Relaxed surfaces of BaNaSnTaO6 (F-43m)

Miller indices refer to the conventional cell with roughly a = 8.1 Å. A slab's termination, or an adsorbate's site, needn't be the most stable one. Unless it was free, the lattice is the bulk crystal's, which may come from another functional.

A (100) slab (3 Ba, 3 Na, 18 O, 3 Sn and 3 Ta atoms), relaxed in r2SCAN with the first 10 atoms held:
30
Lattice="5.7156 0 0 0 5.7156 0 0 0 25.9408" pbc="T T F"
O 0 2.858 11.942
Ba 0 0 11.978
O 2.858 0 12.015
Na 2.858 2.858 11.978
Ta 2.858 0 13.999
O 1.455 1.403 13.999
O 4.261 1.403 13.999
Sn 0 2.858 13.999
O 1.455 4.313 13.999
O 4.261 4.313 13.999
O 2.858 0 7.854
Ba 2.858 2.858 7.866
O 0 2.858 7.98
Na 0 0 8.277
Sn 2.858 0 9.835
Ta 0 2.858 9.854
O 1.403 1.455 9.986
O 4.312 1.455 9.986
O 1.403 4.261 9.986
O 4.312 4.261 9.986
Na 0 0 15.804
O 2.858 0 16.047
Ba 2.858 2.858 16.015
O 0 2.858 16.126
Sn 2.858 0 18.035
Ta 0 2.858 17.983
O 1.405 1.48 18.183
O 4.31 1.48 18.183
O 1.405 4.235 18.183
O 4.31 4.235 18.183

A (110) slab (4 Ba, 4 Na, 24 O, 4 Sn and 4 Ta atoms), relaxed in r2SCAN:
40
Lattice="5.7156 0 0 0 8.0831 0 0 0 27.2834" pbc="T T F"
O 1.268 2.165 8.267
O 1.367 5.952 8.354
Ba 0.027 0.042 8.829
Na 0.047 4.069 9.165
O 3.021 8.021 9.178
Sn 2.734 2.055 9.502
O 3.081 4.128 9.544
Ta 2.726 6.074 9.571
O 4.62 6.126 10.413
O 4.492 1.967 10.556
O 1.59 1.873 11.144
O 1.732 6.212 11.13
Ta 5.634 1.965 12.186
O 5.645 3.983 12.169
Sn 5.616 6.06 12.168
O 5.697 0.021 12.268
Ba 2.778 3.992 12.321
Na 2.747 0.017 12.413
O 4.081 1.917 13.442
O 4.003 6.133 13.462
O 1.145 2.092 13.821
O 1.223 5.958 13.841
Na 5.605 4.059 14.87
O 2.839 4.062 15.015
Ba 5.636 8.034 14.963
Sn 2.759 2.019 15.115
Ta 2.776 6.006 15.098
O 2.787 8.025 15.115
O 4.448 5.915 16.139
O 4.59 2.17 16.153
O 1.634 6.009 16.727
O 1.763 2.084 16.871
O 0.223 0.087 17.739
Ta 5.583 2.032 17.713
Sn 5.592 6.096 17.781
Na 2.905 0.027 18.118
O 0.163 3.979 18.106
Ba 2.885 4.084 18.454
O 4.225 1.91 18.929
O 4.126 6.206 19.017

A (210) slab (6 Ba, 6 Na, 36 O, 6 Sn and 6 Ta atoms), relaxed in r2SCAN with the first 20 atoms held:
60
Lattice="8.0831 0 0 -4.0416 9.0372 0 0 0 25.7904" pbc="T T F"
O -0.037 0.904 11.548
Sn 2.021 0.904 11.548
O 4.078 0.904 11.548
Ta 6.062 0.904 11.548
O -2.021 5.439 11.515
O 2.021 5.406 11.581
O 6.062 2.678 12.435
O 2.021 2.744 12.468
Ba 0 7.23 12.452
Na 4.042 7.23 12.452
O 6.062 0.017 13.322
Sn -2.021 4.519 13.355
O 0.037 4.519 13.355
Ta 2.021 4.519 13.355
O 4.005 4.519 13.355
O -2.021 9.021 13.388
O 2.021 6.293 14.243
Ba 0 1.807 14.259
Na 4.042 1.807 14.259
O -2.021 6.359 14.276
O 0.572 2.267 7.246
Na 0.005 7.383 7.411
O 3.899 2.643 7.531
Sn 5.913 2.816 7.982
O -2.087 7.319 8.022
O 2.082 7.374 7.99
Ta 2.086 2.805 8.138
Ba 3.981 8.897 8.625
O -2.008 4.507 8.916
O 1.874 4.464 8.858
O 2.027 1.769 9.647
Ta -2.022 6.459 9.648
O 6.077 1.769 9.661
Sn 2 6.406 9.709
O -0.059 6.338 9.787
O 4.068 6.264 9.8
O -2.123 8.103 10.68
Ba 4.088 3.732 10.772
Na -0.119 4.002 10.796
O 2.089 8.169 10.76
O 2.095 3.534 15.084
O 5.944 3.521 15.142
O -0.064 8.291 15.139
Ta -2.026 8.029 15.182
Sn 1.991 8.091 15.187
O 4.072 8.152 15.176
O 6.072 0.862 16.239
O 1.964 0.855 16.288
Ba 3.91 5.574 16.631
Sn 2.005 2.732 16.916
Ta 6.034 2.824 16.855
O -1.974 7.323 16.946
O -0.113 2.5 17.068
O 1.945 7.302 17.054
O 4.123 2.42 17.218
Na 8.031 0.077 17.291
Na 0.039 5.332 17.371
Ba 0.006 8.832 17.758
O 6.044 4.326 17.882
O 2.022 4.31 17.997

A (211) slab (7 Ba, 7 Na, 42 O, 7 Sn and 7 Ta atoms), relaxed in r2SCAN with the first 26 atoms held:
70
Lattice="5.7156 0 0 0 14.0004 0 0 0 27.3497" pbc="T T F"
Sn 0 1.167 12.01
O 2.858 4.645 12.04
Ba 0 4.667 12.01
Ta 0 8.167 12.01
Na 0 11.667 12.01
O 2.858 11.688 11.98
O 1.455 2.355 12.85
O 4.261 2.355 12.85
O 1.403 9.312 12.82
O 4.313 9.312 12.82
O 0 7.021 13.63
Ba 2.858 0 13.66
Ta 2.858 3.5 13.66
Na 2.858 7 13.66
Sn 2.858 10.5 13.66
O 0 13.979 13.69
O 1.455 4.645 14.47
O 4.261 4.645 14.47
O 1.403 11.688 14.5
O 4.313 11.688 14.5
Na 0 2.333 15.31
O 2.858 2.355 15.28
Sn 0 5.833 15.31
Ba 0 9.334 15.31
O 2.858 9.312 15.34
Ta 0 12.834 15.31
O 0.067 2.574 7.462
Ba 5.672 0.106 8.572
Sn 0.003 10.548 8.662
O 2.92 0.097 8.839
Ta 0.132 3.61 8.921
O 2.58 7.207 8.855
Na 0.194 7.137 8.985
O 4.606 4.961 9.312
O 1.799 4.264 9.448
O 4.253 11.698 9.513
O 1.394 11.764 9.545
O 5.513 2.344 10.26
Sn 2.889 5.894 10.253
O 0.012 9.229 10.294
Ba 2.857 9.316 10.346
Ta 2.86 12.892 10.261
Na 2.912 2.066 10.561
O 1.456 0.1 11.115
O 4.291 13.991 11.181
O 1.312 6.9 11.252
O 4.284 7.017 11.261
O 4.254 13.916 16.038
O 1.253 0.138 16.101
O 1.491 6.947 16.12
O 4.255 6.991 16.074
Na 2.906 11.668 16.823
Ba 2.866 4.744 16.917
Sn 2.859 1.01 17.018
O 0.009 4.583 17.003
O 0.07 11.725 16.999
Ta 2.863 8.076 17.058
O 4.414 2.23 17.78
O 1.45 9.237 17.795
O 4.211 9.363 17.765
O 1.562 2.416 18.14
Ta 0.013 3.392 18.408
O 2.987 6.852 18.449
Sn 0.012 10.338 18.495
O 2.791 13.724 18.484
Ba 0.116 13.7 18.887
O 0.316 4.624 19.945
Na 4.489 6.344 19.939
O 4.664 3.968 19.986
O 0.03 11.447 20.009
